Relaxed surfaces of TiZnN2 (Cc)

Miller indices refer to the conventional cell with roughly a = 6.5 Å, b = 11.3 Å, c = 5.2 Å, beta = 90.2°. A slab's termination, or an adsorbate's site, needn't be the most stable one. Unless it was free, the lattice is the bulk crystal's, which may come from another functional.

A (110) slab (16 N, 8 Ti and 8 Zn atoms), relaxed in r2SCAN+rVV10 with the first 16 atoms held:
32
Lattice="5.203 0 0 -0.0468 6.5249 0 0 0 24.136" pbc="T T F"
N 4.386 0.626 10.192
Ti 2.422 0.687 10.206
Ti 2.423 3.925 10.195
N 4.362 4.02 10.253
N 1.881 2.276 11.078
N 1.738 5.576 11.088
Ti 4.977 5.557 11.148
Zn 5.052 2.332 11.176
Zn 2.47 2.25 13.046
N 4.436 5.495 12.96
N 4.476 2.364 13.059
Zn 2.404 5.55 13.058
Zn 5.072 0.676 13.942
Ti 4.977 3.894 13.926
N 1.875 0.628 14.046
N 1.714 3.895 14.038
N 4.57 2.237 7.399
N 4.549 5.678 7.354
Zn 2.712 2.328 7.705
Zn 2.693 5.578 7.702
Zn -0.017 3.967 7.944
Ti 5.102 0.687 8.209
N 1.86 0.684 8.426
N 1.916 3.948 8.414
Ti 2.319 0.627 15.826
Ti 2.285 3.914 15.829
N 4.274 3.847 15.854
N 4.285 0.726 15.974
Zn 5.05 5.563 16.422
N 1.746 5.505 16.637
N 1.619 2.284 16.675
Ti 4.97 2.283 16.706

A (010) slab (16 N, 8 Ti and 8 Zn atoms), relaxed in r2SCAN+rVV10:
32
Lattice="5.203 0 0 -0.0936 6.4549 0 0 0 24.2306" pbc="T T F"
Ti 0.027 0.025 7.421
N 2.013 3.323 7.436
N 1.731 6.43 7.472
Zn 0.143 3.264 7.753
N 4.466 4.936 8.236
N 4.605 1.543 8.347
Zn 2.576 1.65 8.272
Ti 2.489 4.834 8.291
Ti 5.159 1.561 10.246
N 1.977 4.753 10.207
Zn -0.045 4.874 10.235
N 1.883 1.678 10.275
N 4.648 0.052 11.13
Ti 2.509 3.216 11.152
N 4.481 3.167 11.204
Zn 2.543 6.449 11.184
N 1.879 3.167 13.027
Zn -0.058 6.449 13.047
N 2.047 0.052 13.1
Ti 5.11 3.216 13.078
Ti 2.557 1.561 13.984
N 4.484 1.678 13.956
N 4.579 4.753 14.024
Zn 2.556 4.874 13.996
N 2.003 1.543 15.884
Ti 5.091 4.834 15.94
Zn 5.177 1.65 15.959
N 1.865 4.936 15.995
Zn 2.744 3.264 16.478
Ti 2.629 0.025 16.81
N 4.614 3.323 16.795
N 4.333 6.43 16.758

A (11-1) slab (24 N, 12 Ti and 12 Zn atoms), relaxed in r2SCAN+rVV10 with the first 18 atoms held:
48
Lattice="6.525 0 0 -3.1561 7.6033 0 0 0 26.177" pbc="T T F"
Zn 2.497 2.348 11.149
Zn -0.805 2.327 11.189
N 2.527 4.25 11.988
N -0.774 4.177 12.082
Zn 0.972 7.521 12.495
Ti -2.335 7.581 12.454
N 2.427 1.049 12.714
N 5.82 0.964 12.661
Ti 0.871 4.455 13.087
Ti 4.158 4.463 13.062
N -2.347 6.19 13.809
N 0.91 6.091 13.905
Ti 2.484 2.02 14.337
Zn -0.741 1.964 14.357
N 0.952 3.103 14.479
N 4.083 3.148 14.52
Zn -0.697 6.439 14.988
Zn 2.527 6.419 15.028
Zn -0.685 6.061 7.853
N 2.398 0.242 8.185
N 5.736 0.038 8.424
N -0.634 4.357 8.516
Ti 0.973 3.378 8.597
Zn 4.183 3.571 8.933
N 2.429 4.449 8.892
Ti 4.096 0.391 9.22
Ti 0.778 0.351 9.256
N 0.839 2.168 9.979
N 4.118 2.044 10.077
Ti 2.488 5.587 10.428
Zn -0.696 5.476 10.6
N 0.923 6.597 10.625
N -2.378 6.599 10.712
N 2.487 0.733 15.793
N 5.74 0.674 15.975
Ti 4.124 4.072 16.303
Zn 0.976 3.98 16.373
N 2.602 5.061 16.476
N -0.762 5.091 16.587
Ti 4.077 0.953 16.917
Ti 0.895 0.968 16.967
N 4.037 2.703 17.634
N 0.945 2.585 17.826
Zn 2.59 6.39 17.868
Ti -0.677 6.155 18.157
N 0.851 7.177 18.22
Zn -0.782 2.796 18.267
N -2.186 7.153 18.257

A (001) slab (16 N, 8 Ti and 8 Zn atoms), relaxed in r2SCAN+rVV10 with the first 12 atoms held:
32
Lattice="6.4555 0 0 3.2278 5.6707 0 0 0 25.1059" pbc="T T F"
Zn 1.541 1.902 10.642
Ti 4.704 1.899 10.613
Ti 3.113 4.719 10.589
Zn 6.353 4.765 10.685
N 4.774 1.845 12.553
N 3.042 4.765 12.552
N 1.399 1.902 12.672
N 6.391 4.672 12.692
Ti 6.303 0.952 13.19
Zn 4.731 3.768 13.243
Ti 7.894 3.772 13.214
Zn 3.087 0.905 13.286
N 6.568 4.689 7.497
N 1.321 1.814 7.561
N 3.135 4.771 7.63
Ti 6.278 0.886 7.993
Ti 7.997 3.717 8.031
Zn 2.849 0.77 8.101
Zn 4.862 4.089 8.093
N 6.283 0.929 9.953
N 3.204 0.998 10.015
N 8.041 3.812 9.999
N 4.696 3.739 10.055
N 6.299 0.946 15.045
N 7.936 3.836 15.121
N 3.161 0.91 15.325
Zn 1.553 1.918 15.442
Zn 6.199 4.678 15.747
N 4.567 3.656 15.874
Ti 2.926 4.855 16.009
Ti 4.723 1.615 16.111
N 5.273 0.207 17.228

A (22-1) slab (40 N, 20 Ti and 20 Zn atoms), relaxed in r2SCAN+rVV10 with the first 28 atoms held:
80
Lattice="6.525 0 0 -3.1188 11.7595 0 0 0 27.0414" pbc="T T F"
Ti 2.484 0.144 11.325
Zn 5.784 0.085 11.325
Zn 0.972 5.945 11.38
Ti 4.19 6.015 11.36
N 0.952 1.121 11.812
N 4.083 1.15 11.866
N 2.664 6.879 11.878
N -0.729 6.942 11.956
N 0.91 4.132 12.245
N 4.178 4.258 12.187
N -0.629 10.206 12.314
N 2.595 10.105 12.38
Zn -0.697 4.108 13.383
Zn 2.527 4.076 13.413
Ti -2.285 10.04 13.421
Ti 1.002 10.056 13.399
Ti 4.153 1.443 13.842
Ti -0.672 7.331 13.807
Zn 2.628 7.271 13.807
Zn 0.935 1.372 13.862
N -2.204 8.308 14.295
N 0.927 8.337 14.348
N 2.626 2.306 14.36
N 5.758 2.37 14.438
N -2.246 11.319 14.727
N 1.022 11.444 14.669
N -0.667 5.633 14.796
N 2.558 5.533 14.862
N -0.744 7.179 7.464
N 2.558 6.48 7.565
Ti 0.884 7.234 8.329
Ti 4.207 7.247 8.314
Zn 2.096 1.517 8.51
Zn -0.298 1.431 8.555
Ti 2.515 4.946 8.67
Ti -2.253 10.54 8.928
Zn -0.709 4.677 9.151
Zn 1.026 10.477 9.175
N 2.685 11.445 9.327
N 0.947 5.591 9.411
N -0.646 11.505 9.44
N 4.15 5.621 9.463
N 0.984 8.623 9.638
N -2.33 8.791 9.575
N 2.56 3.017 9.78
N -0.752 2.859 9.85
Zn -0.653 8.621 10.798
Ti 0.923 2.875 10.937
Ti 4.139 2.87 10.894
Zn 2.578 8.61 10.875
Zn -0.625 11.265 15.845
Zn 2.662 11.368 15.785
Ti 0.957 5.445 15.897
Ti 4.201 5.39 15.9
Zn 2.55 2.795 16.259
Ti -0.682 2.727 16.351
Zn -2.272 8.648 16.391
Ti 0.981 8.7 16.36
N 4.307 3.66 16.796
N -0.556 9.529 16.914
N 2.557 9.65 16.947
N 0.877 3.798 16.956
N 4.218 6.776 17.137
N 0.934 6.908 17.108
N 2.566 0.97 17.161
N 5.819 1.044 17.416
Zn -0.692 6.469 18.174
Zn 2.587 6.607 18.155
Ti 1.116 1.239 18.439
Ti 3.903 1.445 18.408
Ti 2.608 10.951 18.402
Zn -0.531 10.571 18.576
Ti 0.985 4.321 19.095
N -2.248 11.318 19.142
N 1.052 11.507 19.212
N 2.581 2.263 19.52
N -0.596 5.128 19.528
N 2.404 5.38 19.562
Zn 4.144 4.867 19.729
N 1.405 2.589 19.934

A (130) slab (32 N, 16 Ti and 16 Zn atoms), relaxed in r2SCAN+rVV10 with the first 24 atoms held:
64
Lattice="5.203 0 0 -0.1404 11.2207 0 0 0 27.7883" pbc="T T F"
N 1.738 10.643 12.215
Zn 2.564 3.171 12.312
N 4.57 3.276 12.265
Ti 5.071 5.035 12.252
N 1.807 5.092 12.348
Ti 2.423 8.766 12.267
N 4.362 8.878 12.27
Ti 4.977 10.656 12.277
N 4.576 0.288 13.876
Zn 2.544 0.385 13.934
Zn 5.165 2.256 13.874
N 4.386 5.908 13.914
Ti 2.422 5.968 13.896
N 1.881 7.78 13.856
Zn 5.052 7.878 13.913
N 1.969 2.267 13.988
Ti 2.47 3.115 15.529
N 4.409 3.227 15.532
N 1.784 4.992 15.477
Ti 5.023 5.005 15.539
N 4.476 8.846 15.528
Ti 4.977 10.605 15.514
Zn 2.47 8.741 15.574
N 1.714 10.662 15.61
N 4.579 0.349 7.503
N 1.957 2.411 7.509
Zn 2.725 0.668 7.607
Zn 0.088 2.103 7.684
N 4.498 8.762 8.911
Ti 5.02 10.546 8.91
Ti 2.462 3.304 8.987
N 4.446 3.429 8.962
Ti 5.092 5.19 9.022
N 1.692 5.084 9.079
N 1.774 10.724 9.084
Zn 2.638 8.95 9.246
Zn -0.084 7.902 10.55
Ti 2.52 0.423 10.617
N 1.976 2.228 10.608
Zn 5.134 2.308 10.616
Zn 2.485 6.034 10.618
N 4.483 0.307 10.672
N 4.51 5.939 10.657
N 1.908 7.916 10.747
Ti 2.447 0.319 17.145
N 1.899 2.128 17.134
Zn 5.099 7.792 17.066
N 4.425 0.266 17.195
Zn 5.092 2.263 17.189
N 4.5 5.843 17.188
Zn 2.463 5.968 17.183
N 1.897 7.858 17.299
Zn 2.625 3.258 18.559
N 1.625 10.602 18.712
Ti 2.349 8.757 18.831
Ti 4.966 10.681 18.759
N 4.506 3.123 18.858
Ti 4.994 4.876 18.85
N 4.31 8.963 18.903
N 1.757 4.969 18.957
Zn 5.101 7.599 20.043
N 1.814 7.695 20.337
N 4.253 5.902 20.354
Ti 2.422 5.959 20.409
